Relaxed structures from a DFT study of these cases:
- an O vacancy with added H near the interface of HfO2/SiO2 on Si0.75Ge0.25(001) strained to Si
- an O vacancy near the interface of HfO2/SiO2 on Si0.75Ge0.25(001) strained to Si

They can include metastable forms and reference structures, such as a clean host or a free molecule. Learned potentials proposed many of the starting structures, and made any amorphous part.

A periodic cell (Ge22H5Hf33O129Si100, net moment 1 μB), relaxed in r2SCAN:
289
Lattice="10.8885 0 0 0 10.8885 0 1.0626 -0.3853 38.1647" pbc="T T T"
O 2.874 2.787 0.074
O 8.347 8.154 0.121
Si 4.079 3.886 0.217
Si 9.508 9.294 0.196
Si 1.626 1.77 0.328
Si 2.033 7.083 0.293
Si 4.106 9.412 0.269
Si 7.238 7.003 0.4
Si 7.536 1.825 0.486
Si 9.181 3.594 0.477
Ge 2.869 0.081 1.534
Si 0.282 8.168 1.495
Si 8.554 0.077 1.633
Si 5.715 2.805 1.604
Si 3.11 5.533 1.635
Ge 5.627 8.211 1.624
Ge 8.347 5.415 1.724
Ge 0.105 2.784 1.763
Si 4.336 1.401 2.932
Ge 1.599 4.238 2.994
Si 9.85 6.815 2.955
Si 1.563 9.55 2.965
Ge 7.06 9.64 2.966
Si 6.962 4.12 3.127
Si 4.379 6.836 3.104
Si 9.808 1.32 3.171
Ge 8.445 8.186 4.34
Si 5.657 0.072 4.37
Si 8.391 2.743 4.422
Ge 2.978 2.765 4.352
Si 0.247 5.538 4.431
Si 2.957 8.23 4.364
Si 0.306 -0.014 4.463
Si 5.705 5.508 4.503
Si 7.023 1.398 5.749
Si 1.637 1.397 5.801
Si 4.315 4.14 5.767
Si 9.782 4.124 5.776
Si 1.615 6.884 5.75
Si 7.091 6.861 5.826
Si 9.788 9.547 5.76
Si 4.331 9.579 5.766
Ge 8.409 0.032 7.124
Ge 5.662 2.757 7.134
Ge 2.97 5.516 7.144
Si 3.015 0.074 7.167
Si 0.26 2.764 7.157
Si 8.464 5.503 7.174
Ge 0.227 8.182 7.16
Si 5.706 8.23 7.166
Si 9.788 1.391 8.519
Si 1.617 4.138 8.528
Ge 7.05 4.148 8.539
Si 4.364 6.854 8.546
Ge 1.61 9.599 8.539
Si 4.346 1.414 8.578
Si 9.786 6.832 8.598
Si 7.063 9.574 8.555
Si 11.087 0.033 9.92
Si 5.75 0.082 9.92
Ge 8.412 2.717 9.94
Si 3 2.826 9.903
Si 0.307 5.489 9.927
Si 5.683 5.5 9.941
Si 8.414 8.218 9.934
Ge 3.002 8.212 9.954
Si 1.607 1.428 11.145
Si 9.812 4.127 11.216
Si 7.04 6.863 11.276
Si 4.41 9.628 11.253
Si 7.055 1.375 11.414
Si 4.361 4.148 11.362
Si 1.63 6.841 11.36
Si 9.743 9.567 11.361
Ge 3.019 0.151 12.524
Ge 11.109 2.691 12.552
Ge 8.455 5.49 12.594
Si 3.063 5.57 12.744
Ge 5.707 8.243 12.696
Si 11.134 8.202 12.708
Si 8.377 -0.012 12.817
Si 5.715 2.78 12.776
Ge 1.607 4.118 13.9
Si 1.703 9.621 13.879
Si 9.808 1.345 14.071
Si 4.343 1.38 14.113
Si 7.117 4.18 14.077
Si 9.754 6.847 14.078
Si 4.373 6.954 14.212
Ge 7.033 9.508 14.339
Si 6.312 6.058 15.198
Si 0.591 0.211 15.289
Si 2.675 2.549 15.255
Si 8.734 2.993 15.319
Si 10.939 5.226 15.257
Si 3.282 8.776 15.383
Si 5.085 10.441 15.425
Si 8.065 7.643 15.53
O 1.606 1.414 15.752
O 9.861 4.093 15.831
H 0.811 5.836 16.371
O 8.091 2.249 16.632
O 3.053 3.36 16.637
H 4.019 5.31 16.695
O 11.183 10.288 16.689
H 5.363 -0.026 16.829
O 2.43 8.634 16.823
O 8.611 7.812 17.103
O 4.78 5.622 17.201
Si 1.186 9.313 17.65
O 6.367 3.608 17.994
Si 7.742 2.737 18.136
Si 2.518 3.256 18.175
O 9.985 5.822 18.156
O 11.039 8.201 18.207
O 0.997 3.858 18.268
Si 9.639 7.396 18.3
Si 5.171 4.612 18.424
O 2.583 1.724 18.649
O 9.126 3.425 18.679
Si 10.433 4.411 18.821
O 1.817 10.123 18.909
O 3.743 4.014 18.963
O 7.303 1.521 19.093
O 5.867 5.512 19.561
Si 1.978 0.65 19.686
O 8.93 7.672 19.767
O 11.396 1.24 20.068
O 6.598 10.071 20.133
Si 7.439 0.567 20.384
O 10.674 4.681 20.386
O 9.04 0.29 20.557
O 2.864 0.53 21.029
Si 6.353 5.143 21.057
Si 10.31 1.015 21.217
O 7.799 4.49 21.292
Si 9.164 7.955 21.354
Hf 5.971 8.783 21.468
O 5.264 4.095 21.679
O 6.355 6.633 21.719
O 10.357 8.907 21.673
O 6.997 1.223 21.787
O 3.244 5.724 21.834
Hf 9.691 4.442 22.012
O 4.122 8.205 22.048
O 9.991 2.398 22.075
O 9.289 6.561 22.24
O 7.837 8.559 22.192
O 2.804 3.114 22.344
O 1.525 7.656 22.305
Si 3.851 4.328 22.386
O 10.926 0.231 22.501
Si 2.991 7.153 22.533
O 5.363 10.252 22.731
Hf 3.101 1 22.942
O 11.265 4.8 23.317
Hf 0.647 9.193 23.258
O 2.531 9.925 23.437
Hf 7.561 6.631 23.515
Hf 6.539 0.838 23.683
O 4.856 1.931 23.741
O 1.536 1.769 23.88
O 3.796 4.569 24.039
O 6.444 4.997 23.991
Hf 10.388 1.498 24.13
O 8.832 4.852 24.13
O 8.366 1.96 24.16
O 3.321 7.18 24.207
O 5.854 7.604 24.223
Hf 1.799 3.789 24.344
Hf 4.405 9.171 24.283
O 11.439 7.8 24.809
Hf 10.404 6.011 24.908
O 10.602 10.562 24.901
O 8.714 7.447 24.961
O 6.183 10.136 25.046
O 3.673 0.307 25.203
Hf 7.469 3.588 25.178
Hf 5.011 5.904 25.153
O 10.965 3.042 25.422
O 1.35 5.452 25.64
O 6.544 1.655 25.699
Hf 4.508 2.176 25.871
O 2.677 2.972 26.062
O 5.553 3.988 26.095
Hf 2.127 7.293 26.17
O 3.685 8.749 26.185
O 6.676 6.248 26.489
O 3.732 6.006 26.674
O 8.565 9.753 26.688
O 9.763 5.977 26.781
Hf 6.778 -0.263 26.913
O 1.42 0.747 27.012
Hf 8.269 7.572 26.954
O 1.251 9.092 27.026
Hf 10.488 10.389 26.954
O 7.968 3.736 27.067
Hf 2.987 10.45 27.056
O 9.892 1.425 27.191
Hf 0.911 2.688 27.326
O 4.66 0.865 27.5
O 6.46 8.795 27.712
Hf 6.486 4.897 28.061
O 1.916 6.881 28.231
O 9.945 7.934 28.181
O 7.234 1.115 28.344
O 10.361 3.89 28.362
Hf 8.848 2.471 28.535
O 2.217 3.772 28.479
O 4.88 3.651 28.625
Hf 3.354 5.454 28.657
O 7.998 6.155 28.717
Hf 9.931 5.834 28.915
O 5.201 6.37 29.011
O 2.747 9.697 29.018
O 10.598 10.314 29.04
Hf 0.812 8.492 29.137
Hf 5.573 1.86 29.365
O 0.906 1.849 29.507
Hf 5.745 8.311 29.55
O 7.28 3.452 29.563
O 5.383 10.465 29.815
O 3.706 1.486 30.053
O 11.045 6.921 30.273
O 9.256 1.859 30.43
Hf 2.339 2.953 30.361
O 2.881 5.095 30.542
O 7.366 8.201 30.523
Hf 10.882 0.472 30.745
Hf 3.577 10.34 30.674
O 9.525 4.647 30.894
O 4.379 8.451 31.043
O 0.914 9.344 31.044
O 5.837 2.482 31.394
Hf 7.914 3.226 31.553
O 1.931 0.84 31.763
O 1.04 3.667 31.816
Si 10.562 4.486 32.113
Si 7.698 8.394 32.093
O 3.491 3.365 32.228
O 7.061 4.914 32.226
Hf 11.153 7.851 32.299
O 9.867 0.078 32.437
O 2.38 7.193 32.419
O 9.159 7.833 32.358
O 7.447 9.939 32.474
Hf 2.5 5.166 32.623
Si 4.821 2.583 32.671
O 7.792 1.692 32.79
O 11.221 5.796 32.779
O 6.485 7.577 32.905
O 3.198 9.822 32.856
O 4.25 1.101 33.044
Si 8.394 0.232 33.084
Si 2.737 0.46 33.149
O 4.713 5.927 33.1
Hf 4.042 7.935 33.116
O 9.74 3.571 33.212
Si 6.364 5.924 33.244
O 5.439 3.305 33.997
O 11.197 8.711 34.084
O 1.92 0.77 34.471
O 2.428 5.181 34.584
O 8.254 0.052 34.708
O 7.184 5.832 34.654
Si 9.972 3.425 34.874
O 3.407 7.596 34.972
O 11.502 2.876 35.204
O 8.781 2.498 35.416
O 9.635 4.907 35.411
O 9.258 7.466 35.39
O 3.485 2.542 35.476
Si 5.113 2.793 35.529
Si 10.758 8.134 35.519
Si 1.954 1.959 35.585
Si 8.489 6.057 35.61
Si 2.433 6.435 35.603
Si 7.801 1.23 35.718
O 6.188 1.557 35.67
O 11.814 6.966 35.884
O 5.458 3.799 36.769
O 10.829 9.218 36.758
O 1.87 1.277 37.051
O 2.855 5.872 37.072
O 7.883 5.989 37.115
O 8.132 0.77 37.221
H 5.819 9.597 37.224
H 10.745 3.644 37.325
O 4.057 7.924 37.958

A periodic cell (Ge22H5Hf33O129Si100, charge +1), relaxed in r2SCAN:
289
Lattice="10.8885 0 0 0 10.8885 0 1.0626 -0.3853 38.1647" pbc="T T T"
O 2.836 2.762 0.096
O 8.301 8.135 0.145
Si 4.044 3.857 0.223
Si 9.472 9.265 0.201
Si 1.587 1.744 0.324
Si 1.992 7.049 0.29
Si 4.063 9.384 0.274
Si 7.198 6.974 0.399
Si 7.497 1.794 0.483
Si 9.135 3.564 0.481
Ge 2.818 0.05 1.535
Si 0.236 8.127 1.498
Si 8.508 0.044 1.635
Si 5.67 2.765 1.606
Si 3.064 5.5 1.638
Ge 5.578 8.173 1.625
Ge 8.294 5.38 1.729
Ge 0.057 2.745 1.761
Si 4.284 1.365 2.931
Ge 1.546 4.203 2.989
Si 9.797 6.779 2.956
Si 1.512 9.513 2.962
Ge 7.008 9.605 2.962
Si 6.908 4.082 3.129
Si 4.327 6.801 3.107
Si 9.758 1.286 3.172
Ge 2.918 2.725 4.347
Ge 8.387 8.147 4.339
Si 5.6 0.03 4.366
Si 8.335 2.704 4.422
Si 0.189 5.496 4.428
Si 2.9 8.191 4.363
Si 5.643 5.463 4.506
Si 0.25 10.832 4.462
Si 6.964 1.356 5.742
Si 1.552 6.844 5.746
Si 1.578 1.356 5.797
Si 4.246 4.095 5.768
Si 9.723 4.084 5.774
Si 7.031 6.817 5.822
Si 4.272 9.538 5.763
Si 9.728 9.506 5.76
Ge 8.343 -0.013 7.12
Ge 5.596 2.706 7.127
Ge 2.893 5.468 7.143
Si 2.951 0.029 7.162
Si 11.084 2.718 7.152
Si 8.403 5.459 7.169
Ge 11.053 8.137 7.159
Si 5.637 8.178 7.16
Si 9.722 1.347 8.512
Si 1.536 4.093 8.534
Ge 6.981 4.102 8.526
Si 4.286 6.806 8.538
Si 6.998 9.518 8.544
Ge 1.547 9.554 8.536
Si 4.28 1.364 8.573
Si 9.719 6.787 8.596
Si 5.674 0.008 9.906
Si 11.016 -0.015 9.911
Ge 8.337 2.671 9.929
Si 2.929 2.778 9.891
Si 5.607 5.45 9.924
Si 11.108 5.443 9.942
Si 8.345 8.169 9.932
Ge 2.924 8.154 9.956
Si 1.537 1.381 11.126
Si 9.709 4.081 11.233
Si 4.287 4.105 11.346
Si 6.947 6.819 11.261
Si 4.34 9.557 11.255
Si 6.997 1.293 11.381
Si 1.546 6.791 11.372
Si 9.677 9.516 11.355
Ge 2.933 0.083 12.5
Ge 11.048 2.655 12.533
Ge 8.345 5.469 12.613
Si 5.606 2.662 12.714
Si 2.978 5.505 12.744
Ge 5.646 8.195 12.713
Si 11.042 8.152 12.725
Si 8.319 -0.067 12.815
Ge 1.528 4.067 13.903
Si 1.623 9.576 13.878
Si 9.789 1.274 14.038
Si 7.165 3.9 13.956
Si 4.251 1.307 14.081
Si 9.642 6.802 14.11
Si 4.225 6.959 14.203
Ge 6.969 9.479 14.359
H 6.34 4.782 15.017
Si 2.62 2.5 15.238
Si 0.544 0.172 15.291
Si 10.881 5.202 15.257
Si 8.774 2.872 15.354
Si 3.203 8.787 15.396
Si 5.02 10.418 15.43
Si 5.964 6.286 15.632
Si 8.024 7.657 15.639
O 1.561 1.367 15.76
O 9.809 4.062 15.824
H 0.761 5.84 16.345
O 3.094 3.308 16.56
O 8.173 2.144 16.677
O 11.107 10.259 16.68
H 5.292 -0.029 16.827
O 2.386 8.66 16.843
O 5.336 5.816 17.047
O 8.642 7.845 17.162
Si 1.172 9.387 17.687
O 6.54 3.682 17.893
Si 2.643 3.405 18.118
Si 7.855 2.748 18.159
O 1.112 3.994 18.232
O 10.039 5.872 18.177
Si 5.406 4.768 18.297
O 11.057 8.284 18.313
Si 9.678 7.436 18.376
O 9.257 3.437 18.639
O 3.9 4.294 18.691
O 2.73 1.938 18.769
Si 10.533 4.462 18.834
O 1.862 10.312 18.819
O 7.335 1.61 19.159
O 6.03 5.566 19.535
Si 2.057 0.792 19.694
O 8.938 7.691 19.814
O 0.578 1.357 20.071
O 6.671 10.106 20.146
Si 7.511 0.6 20.415
O 10.747 4.706 20.398
O 9.122 0.35 20.52
O 2.922 0.558 21.029
Si 6.421 5.18 21.058
Si 10.38 1.073 21.214
O 7.858 4.509 21.295
Si 9.194 7.991 21.4
Hf 6.015 8.824 21.492
O 5.297 4.145 21.632
O 6.412 6.667 21.724
O 10.389 8.947 21.681
O 7.087 1.225 21.83
O 3.271 5.752 21.826
Hf 9.745 4.479 22.032
O 4.168 8.225 22.019
O 10.033 2.437 22.088
O 7.875 8.598 22.236
O 2.862 3.135 22.33
O 9.331 6.593 22.266
O 1.568 7.698 22.289
Si 3.894 4.361 22.375
O 10.996 0.272 22.484
Si 3.031 7.186 22.524
O 5.39 10.288 22.745
Hf 3.157 1.028 22.953
O 11.316 4.834 23.323
Hf 0.694 9.226 23.261
O 2.58 9.951 23.438
Hf 7.596 6.658 23.54
Hf 6.586 0.854 23.72
O 4.906 1.958 23.756
O 1.588 1.8 23.881
O 3.84 4.6 24.026
O 6.484 5.018 23.985
Hf 10.434 1.526 24.132
O 8.876 4.872 24.134
O 8.412 1.981 24.182
O 3.359 7.213 24.199
O 5.888 7.63 24.226
Hf 4.438 9.2 24.303
Hf 1.849 3.817 24.35
O 11.482 7.823 24.803
Hf 10.443 6.036 24.921
O 10.642 10.584 24.89
O 8.756 7.469 24.977
O 6.223 10.149 25.061
O 3.716 0.328 25.212
Hf 7.508 3.609 25.184
Hf 5.046 5.924 25.153
O 11.006 3.067 25.419
O 1.39 5.474 25.647
O 6.585 1.671 25.72
Hf 4.547 2.195 25.892
O 2.719 2.998 26.065
O 5.59 4.009 26.089
Hf 2.163 7.314 26.175
O 3.72 8.77 26.197
O 6.715 6.26 26.483
O 3.768 6.026 26.672
O 8.602 9.768 26.697
O 9.801 5.99 26.79
Hf 6.815 -0.256 26.933
O 1.454 0.768 27.006
Hf 8.301 7.586 26.97
O 1.278 9.108 27.03
Hf 10.523 10.413 26.951
O 8 3.75 27.074
Hf 3.016 10.468 27.071
O 9.923 1.447 27.187
Hf 0.937 2.706 27.327
O 4.692 0.874 27.513
O 6.497 8.799 27.722
Hf 6.513 4.907 28.06
O 1.949 6.898 28.235
O 9.969 7.939 28.2
O 7.267 1.121 28.359
O 10.39 3.901 28.369
Hf 8.877 2.482 28.542
O 2.243 3.78 28.481
O 4.907 3.651 28.606
Hf 3.377 5.462 28.656
O 8.022 6.163 28.719
Hf 9.955 5.841 28.926
O 5.225 6.373 29.011
O 2.766 9.715 29.028
O 10.623 10.328 29.032
Hf 0.833 8.502 29.143
Hf 5.598 1.871 29.368
O 0.923 1.856 29.504
O 7.299 3.458 29.566
Hf 5.763 8.313 29.554
O 5.408 10.467 29.816
O 3.729 1.495 30.057
O 11.074 6.923 30.281
O 9.277 1.87 30.437
Hf 2.355 2.956 30.362
O 2.906 5.099 30.541
O 7.38 8.189 30.53
Hf 10.898 0.478 30.746
Hf 3.607 10.35 30.68
O 9.533 4.657 30.899
O 4.397 8.455 31.049
O 0.913 9.35 31.049
O 5.849 2.491 31.399
Hf 7.926 3.23 31.557
O 1.944 0.846 31.759
O 1.05 3.677 31.811
Si 10.572 4.492 32.117
Si 7.705 8.39 32.099
O 3.496 3.366 32.231
O 7.066 4.915 32.229
Hf 11.157 7.855 32.301
O 9.876 0.078 32.435
O 2.386 7.2 32.422
O 9.165 7.828 32.369
O 7.454 9.939 32.468
Hf 2.509 5.172 32.616
Si 4.827 2.587 32.672
O 7.801 1.692 32.792
O 11.227 5.8 32.788
O 6.491 7.577 32.913
O 3.206 9.824 32.859
O 4.258 1.104 33.046
Si 8.402 0.23 33.077
Si 2.744 0.463 33.147
O 4.714 5.929 33.096
Hf 4.047 7.938 33.12
O 9.747 3.571 33.212
Si 6.364 5.924 33.242
O 5.434 3.307 34.006
O 11.194 8.706 34.096
O 1.917 0.767 34.464
O 2.428 5.169 34.58
O 8.256 0.044 34.702
O 7.174 5.823 34.657
Si 9.967 3.417 34.872
O 3.408 7.584 34.98
O 11.495 2.871 35.214
O 8.777 2.489 35.421
O 9.628 4.896 35.419
O 9.251 7.452 35.404
O 3.478 2.528 35.49
Si 5.104 2.781 35.528
Si 10.751 8.118 35.521
Si 1.944 1.95 35.58
Si 8.479 6.042 35.608
Si 2.429 6.422 35.597
Si 7.794 1.22 35.706
O 6.182 1.548 35.668
O 11.813 6.956 35.892
O 5.438 3.773 36.786
O 10.806 9.193 36.775
O 1.845 1.259 37.046
O 2.837 5.841 37.069
O 7.863 5.965 37.113
O 8.112 0.749 37.214
H 5.781 9.571 37.235
H 10.702 3.62 37.334
O 4.007 7.903 37.975

A periodic cell (Ge22H5Hf33O129Si100, charge +1), relaxed in r2SCAN:
289
Lattice="10.8885 0 0 0 10.8885 0 1.0626 -0.3853 38.1647" pbc="T T T"
O 2.826 2.774 0.098
O 8.291 8.145 0.144
Si 4.035 3.867 0.222
Si 9.462 9.274 0.199
Si 1.578 1.754 0.325
Si 1.98 7.058 0.291
Si 4.047 9.397 0.271
Si 7.189 6.984 0.397
Si 7.488 1.806 0.483
Si 9.126 3.578 0.481
Ge 2.808 0.062 1.538
Si 0.224 8.138 1.499
Si 8.499 0.056 1.633
Si 5.661 2.776 1.607
Si 3.054 5.511 1.637
Ge 5.565 8.185 1.618
Ge 8.284 5.392 1.731
Ge 10.935 2.757 1.76
Si 4.273 1.379 2.933
Ge 1.534 4.217 2.987
Si 9.785 6.793 2.959
Si 1.499 9.527 2.963
Ge 6.995 9.618 2.958
Si 6.895 4.096 3.131
Si 4.314 6.817 3.103
Si 9.745 1.3 3.171
Ge 2.905 2.74 4.346
Ge 8.372 8.162 4.338
Si 5.589 0.043 4.366
Si 8.323 2.717 4.423
Si 0.177 5.508 4.429
Si 2.887 8.206 4.364
Si 0.236 -0.041 4.462
Si 5.627 5.483 4.504
Si 6.95 1.37 5.744
Si 1.538 6.859 5.746
Si 1.562 1.373 5.796
Si 4.23 4.116 5.765
Si 9.71 4.098 5.776
Si 7.013 6.837 5.821
Si 9.711 9.525 5.757
Si 4.259 9.554 5.763
Ge 8.331 0.005 7.126
Ge 5.581 2.729 7.121
Ge 2.878 5.485 7.147
Si 2.937 0.047 7.16
Si 11.071 2.733 7.157
Si 8.378 5.471 7.164
Si 5.627 8.202 7.165
Ge 11.03 8.152 7.153
Si 9.708 1.366 8.522
Si 1.522 4.108 8.537
Ge 6.969 4.11 8.531
Si 4.282 6.819 8.536
Ge 1.527 9.57 8.524
Si 4.267 1.39 8.565
Si 9.686 6.805 8.585
Si 6.985 9.545 8.558
Si 11.003 -0.002 9.912
Si 5.673 0.066 9.911
Ge 8.321 2.684 9.949
Si 2.921 2.794 9.896
Si 5.599 5.463 9.929
Si 11.06 5.45 9.923
Ge 2.911 8.173 9.935
Si 8.325 8.182 9.943
Si 1.513 1.407 11.125
Si 4.309 9.615 11.214
Si 9.667 4.117 11.253
Si 1.494 6.821 11.315
Si 6.933 6.824 11.279
Si 6.969 1.344 11.431
Si 4.291 4.111 11.355
Si 9.655 9.539 11.358
Ge 2.926 0.123 12.499
Ge 11.007 2.663 12.528
Si 2.888 5.493 12.666
Ge 8.312 5.476 12.672
Ge 5.602 8.247 12.661
Si 11.041 8.178 12.708
Si 8.29 -0.064 12.831
Si 5.631 2.747 12.805
Ge 1.522 4.042 13.894
Si 1.639 9.583 13.862
Si 9.769 1.276 14.045
Si 4.017 7.082 14.011
Si 4.268 1.31 14.085
Si 9.694 6.813 14.102
Si 7.081 4.05 14.182
Ge 6.954 9.421 14.363
H 5.242 6.243 14.633
Si 2.627 2.482 15.232
Si 0.536 0.169 15.287
Si 10.908 5.197 15.257
Si 8.772 2.895 15.356
Si 3.204 8.809 15.427
Si 5.037 10.411 15.439
Si 6.426 5.816 15.625
Si 8.084 7.619 15.639
O 1.551 1.365 15.756
O 9.832 4.069 15.833
H 0.794 5.835 16.341
O 3.088 3.306 16.547
O 8.231 2.124 16.688
O 11.101 10.252 16.675
H 5.294 -0.04 16.839
O 2.373 8.655 16.85
O 5.482 5.666 16.944
O 8.661 7.851 17.174
Si 1.163 9.393 17.694
O 6.574 3.595 17.968
Si 2.662 3.409 18.11
Si 7.914 2.693 18.179
O 1.139 4.005 18.243
O 10.049 5.866 18.189
Si 5.454 4.719 18.278
O 11.063 8.286 18.334
Si 9.688 7.431 18.39
O 9.298 3.413 18.661
O 3.929 4.298 18.659
O 2.751 1.944 18.768
Si 10.557 4.459 18.847
O 1.868 10.323 18.81
O 7.415 1.527 19.153
O 6.05 5.562 19.505
Si 2.075 0.798 19.69
O 8.949 7.681 19.828
O 0.596 1.362 20.071
O 6.704 10.059 20.154
Si 7.555 0.542 20.427
O 10.768 4.706 20.411
O 9.165 0.292 20.55
O 2.941 0.55 21.021
Si 6.434 5.168 21.033
Si 10.411 1.054 21.221
O 7.869 4.494 21.278
Si 9.202 7.975 21.415
Hf 6.025 8.795 21.502
O 5.304 4.138 21.608
O 6.424 6.648 21.713
O 10.392 8.935 21.708
O 7.118 1.186 21.829
O 3.273 5.736 21.825
Hf 9.751 4.46 22.033
O 4.172 8.206 22.015
O 10.044 2.416 22.09
O 2.876 3.118 22.321
O 9.341 6.572 22.272
O 1.573 7.683 22.295
O 7.882 8.574 22.255
Si 3.906 4.346 22.365
O 11.049 0.265 22.486
Si 3.037 7.17 22.525
O 5.398 10.27 22.746
Hf 3.168 1.015 22.948
O 11.323 4.814 23.325
Hf 0.709 9.213 23.271
O 2.598 9.936 23.439
Hf 7.604 6.637 23.541
Hf 6.598 0.833 23.718
O 4.919 1.94 23.749
O 1.608 1.793 23.891
O 3.853 4.582 24.018
O 6.49 4.998 23.985
Hf 10.451 1.516 24.134
O 8.884 4.854 24.134
O 8.426 1.964 24.184
O 3.367 7.197 24.2
O 5.894 7.612 24.217
Hf 4.447 9.186 24.305
Hf 1.862 3.807 24.352
O 11.49 7.809 24.81
Hf 10.451 6.021 24.921
O 10.651 10.573 24.89
O 8.762 7.452 24.977
O 6.233 10.133 25.062
O 3.726 0.315 25.215
Hf 7.517 3.591 25.185
Hf 5.053 5.908 25.152
O 11.016 3.054 25.422
O 1.399 5.461 25.648
O 6.593 1.656 25.718
Hf 4.555 2.181 25.888
O 2.73 2.99 26.069
O 5.598 3.994 26.09
Hf 2.172 7.302 26.179
O 3.727 8.758 26.199
O 6.719 6.25 26.481
O 3.776 6.011 26.673
O 8.611 9.756 26.696
O 9.809 5.978 26.79
Hf 6.825 -0.266 26.934
O 1.462 0.758 27.006
Hf 8.309 7.574 26.969
O 1.287 9.099 27.031
Hf 10.531 10.403 26.953
O 8.007 3.74 27.074
Hf 3.024 10.458 27.072
O 9.931 1.436 27.19
Hf 0.945 2.696 27.33
O 4.698 0.869 27.514
O 6.505 8.79 27.723
Hf 6.519 4.898 28.059
O 1.958 6.889 28.237
O 9.978 7.929 28.198
O 7.273 1.113 28.36
O 10.397 3.892 28.371
Hf 8.884 2.473 28.543
O 2.249 3.771 28.484
O 4.913 3.648 28.61
Hf 3.387 5.452 28.658
O 8.029 6.155 28.717
Hf 9.962 5.832 28.926
O 5.233 6.366 29.011
O 2.773 9.706 29.03
O 10.629 10.318 29.034
Hf 0.841 8.493 29.143
Hf 5.603 1.864 29.368
O 0.928 1.847 29.505
O 7.304 3.45 29.566
Hf 5.768 8.307 29.555
O 5.413 10.462 29.818
O 3.734 1.489 30.058
O 11.08 6.916 30.282
O 9.283 1.863 30.439
Hf 2.358 2.949 30.364
O 2.91 5.093 30.543
O 7.385 8.185 30.53
Hf 10.902 0.47 30.748
Hf 3.612 10.344 30.682
O 9.537 4.652 30.897
O 4.402 8.45 31.051
O 0.919 9.344 31.05
O 5.852 2.487 31.4
Hf 7.929 3.225 31.557
O 1.948 0.841 31.76
O 1.052 3.671 31.812
Si 10.575 4.488 32.116
Si 7.709 8.384 32.1
O 3.498 3.36 32.233
O 7.068 4.91 32.228
Hf 11.161 7.85 32.302
O 9.88 0.072 32.438
O 2.389 7.195 32.423
O 9.169 7.821 32.369
O 7.459 9.932 32.472
Hf 2.511 5.167 32.617
Si 4.831 2.583 32.673
O 7.804 1.687 32.793
O 11.23 5.795 32.788
O 6.494 7.571 32.912
O 3.21 9.82 32.861
O 4.261 1.1 33.049
Si 8.406 0.226 33.08
Si 2.747 0.459 33.149
O 4.716 5.924 33.097
Hf 4.05 7.934 33.12
O 9.747 3.569 33.212
Si 6.365 5.918 33.241
O 5.435 3.307 34.006
O 11.193 8.706 34.094
O 1.918 0.766 34.464
O 2.428 5.168 34.582
O 8.257 0.044 34.705
O 7.174 5.818 34.657
Si 9.966 3.418 34.871
O 3.409 7.583 34.98
O 11.493 2.871 35.213
O 8.776 2.49 35.42
O 9.627 4.896 35.419
O 9.249 7.452 35.403
O 3.476 2.528 35.489
Si 5.103 2.782 35.528
Si 10.749 8.12 35.52
Si 1.943 1.95 35.579
Si 8.478 6.042 35.608
Si 2.428 6.423 35.597
Si 7.793 1.221 35.706
O 6.18 1.55 35.668
O 11.811 6.959 35.891
O 5.433 3.776 36.785
O 10.801 9.197 36.773
O 1.84 1.262 37.046
O 2.833 5.846 37.071
O 7.861 5.967 37.113
O 8.107 0.756 37.216
H 5.76 9.586 37.23
H 10.697 3.636 37.336
O 3.989 7.916 37.975
